Relaxed crystal structures

SrCaCuO3 (Imm2), relaxed in r2SCAN:
{"group": "Imm2", "cell": {"a": 3.384, "b": 3.858, "c": 12.383}, "sites": [["Sr", "2a", 0, 0, 0], ["Ca", "2a", 0, 0, 0.2963], ["Cu", "2a", 0, 0, 0.6493], ["O", "2a", 0, 0, 0.4891], ["O", "2a", 0, 0, 0.8042], ["O", "2b", 0, 0.5, 0.655]]}

SrY2O4 (Cmcm), relaxed in r2SCAN:
{"group": "Cmcm", "cell": {"a": 3.363, "b": 11.151, "c": 11.096}, "sites": [["Sr", "4c", 0, 0.3872, 0.25], ["Y", "8f", 0, 0.1331, 0.0727], ["O", "4c", 0, 0.0455, 0.25], ["O", "8f", 0, 0.2355, 0.6087], ["O", "4b", 0, 0.5, 0]]}

SrLu2O4 (Cmcm), relaxed in r2SCAN:
{"group": "Cmcm", "cell": {"a": 3.295, "b": 10.907, "c": 10.969}, "sites": [["Sr", "4c", 0, 0.387, 0.25], ["Lu", "8f", 0, 0.1333, 0.0721], ["O", "4c", 0, 0.0513, 0.25], ["O", "8f", 0, 0.2362, 0.6077], ["O", "4b", 0, 0.5, 0]]}

SrCaLu2O5 (Cmcm), relaxed in r2SCAN:
{"group": "Cmcm", "cell": {"a": 3.289, "b": 11.155, "c": 13.864}, "sites": [["Sr", "4c", 0, 0.5166, 0.25], ["Ca", "4a", 0, 0, 0], ["Lu", "8f", 0, 0.2655, 0.112], ["O", "4c", 0, 0.179, 0.25], ["O", "8f", 0, 0.3527, 0.5479], ["O", "8f", 0, 0.1064, 0.6398]]}

SrCaY2O5 (Cmcm), relaxed in r2SCAN:
{"group": "Cmcm", "cell": {"a": 3.349, "b": 11.262, "c": 14.082}, "sites": [["Sr", "4c", 0, 0.5166, 0.25], ["Ca", "4a", 0, 0, 0], ["Y", "8f", 0, 0.2657, 0.112], ["O", "4c", 0, 0.1751, 0.25], ["O", "8f", 0, 0.354, 0.5467], ["O", "8f", 0, 0.1041, 0.6398]]}

Sr2Ca3Lu4O11 (C2/m), relaxed in r2SCAN:
{"group": "C2/m", "cell": {"a": 11.16, "b": 3.296, "c": 15.627, "beta": 101.47}, "sites": [["Sr", "4i", 0.5791, 0, 0.227], ["Ca", "2a", 0, 0, 0], ["Ca", "4i", 0.1209, 0, 0.451], ["Lu", "4i", 0.2937, 0, 0.1011], ["Lu", "4i", 0.3601, 0, 0.3505], ["O", "4i", 0.6595, 0, 0.043], ["O", "4i", 0.9285, 0, 0.1266], ["O", "4i", 0.241, 0, 0.2258], ["O", "4i", 0.9806, 0, 0.3258], ["O", "4i", 0.7549, 0, 0.4054], ["O", "2d", 0, 0.5, 0.5]]}
